Relaxed point defects in Nb5Cu4Si4 (I4/m)

Each is one defect in a periodic cell, named by the atoms that it adds and removes. Nearby atoms may have rearranged, and its site needn't be the most stable one. Unless it was free, the lattice is the bulk crystal's, which may come from another functional.

One interstitial O atom (Cu8Nb10OSi8), relaxed in r2SCAN with the lattice free:
27
Lattice="-0.0043 -0.0011 -7.3001 -5.1243 5.1482 -1.8272 15.2799 -5.2375 -1.8169" pbc="T T T"
Nb 11.541 -2.138 -9.132
Nb 8.198 -1.417 -9.128
Cu 6.104 0.752 -9.129
Si 9.594 -2.68 -7.298
Cu 5.922 -1.144 -7.306
Si 2.581 -0.616 -7.302
Si 7.549 0.544 -7.338
Cu 4.259 1.023 -7.31
Si 0.634 2.652 -7.265
Nb 0.022 -0.008 -7.128
Nb -5.111 5.14 -5.649
Nb 11.576 -2.194 -5.456
Nb 8.288 -1.32 -5.473
Cu 4.033 -0.856 -5.485
Cu 6.127 0.738 -5.472
Nb 2.029 1.323 -5.484
Nb -1.32 2.028 -5.486
Si 9.624 -2.679 -3.65
Si 2.582 -0.639 -3.655
Si 0.608 2.62 -3.698
Cu 5.908 -1.08 -3.648
Si 7.563 0.551 -3.613
Cu 4.237 1.031 -3.64
Cu 4.039 -0.869 -1.821
O -0.18 0.346 -1.822
Nb 1.916 1.25 -1.83
Nb -1.362 2.06 -1.833
